Relaxed structures: Cu(001) on WC-ended W2C(110) (ζ-Fe2N structure)

The metal film is strained to fit the substrate, and the learned potential PET-MAD placed it. DFT then relaxed the substrate's upper half and the film's two nearest planes, with the rest of the film rigid.

The substrate's slab alone (12 C and 24 W atoms), relaxed in r2SCAN+rVV10:
36
Lattice="0 5.1952 0 -7.6788 0 0 0 0 28.3276" pbc="T T F"
C -6.541 1.214 5.5
C -2.702 1.382 5.501
W -0.802 0.579 5.801
W -4.642 2.018 5.8
C -4.028 3.89 6.342
C -0.188 3.902 6.342
W -2.106 3.062 6.638
W -5.946 4.73 6.638
W -3.293 0.368 7.411
W -7.132 2.228 7.411
W -4.407 3.017 8.35
W -0.568 4.775 8.35
W -5.637 0.405 9.237
W -1.797 2.193 9.237
C -7.544 1.325 9.292
C -3.704 1.272 9.292
W -6.804 3.019 10.249
C -4.875 3.896 10.202
C -1.036 3.896 10.202
W -2.965 4.774 10.249
W -0.284 0.406 11.167
W -4.123 2.191 11.167
W -1.591 3.028 12.065
W -5.43 4.764 12.066
W -2.724 0.323 13.004
C -4.646 1.313 12.963
C -0.807 1.284 12.963
W -6.563 2.274 13.004
W -3.816 3.024 13.974
W -7.655 4.769 13.974
W -5.239 0.475 14.722
W -1.4 2.123 14.722
W -6.257 3.069 15.49
W -2.419 4.723 15.491
C -0.635 3.733 15.749
C -4.474 4.06 15.751

The strained film alone (24 Cu atoms), relaxed in r2SCAN+rVV10:
24
Lattice="0 5.1952 0 -7.6788 0 0 0 0 28.3276" pbc="T T F"
Cu -7.087 0.257 17.867
Cu -4.527 0.257 17.867
Cu -1.967 0.257 17.867
Cu -7.087 2.855 17.867
Cu -4.527 2.855 17.867
Cu -1.967 2.855 17.867
Cu -5.807 1.556 19.534
Cu -3.247 1.556 19.534
Cu -0.688 1.556 19.534
Cu -5.807 4.154 19.534
Cu -3.247 4.154 19.534
Cu -0.688 4.154 19.534
Cu -7.085 0.258 21.267
Cu -4.526 0.258 21.267
Cu -1.966 0.258 21.267
Cu -7.085 2.856 21.267
Cu -4.526 2.856 21.267
Cu -1.966 2.856 21.267
Cu -5.805 1.557 23.047
Cu -3.246 1.557 23.047
Cu -0.686 1.557 23.047
Cu -5.805 4.155 23.047
Cu -3.246 4.155 23.047
Cu -0.686 4.155 23.047
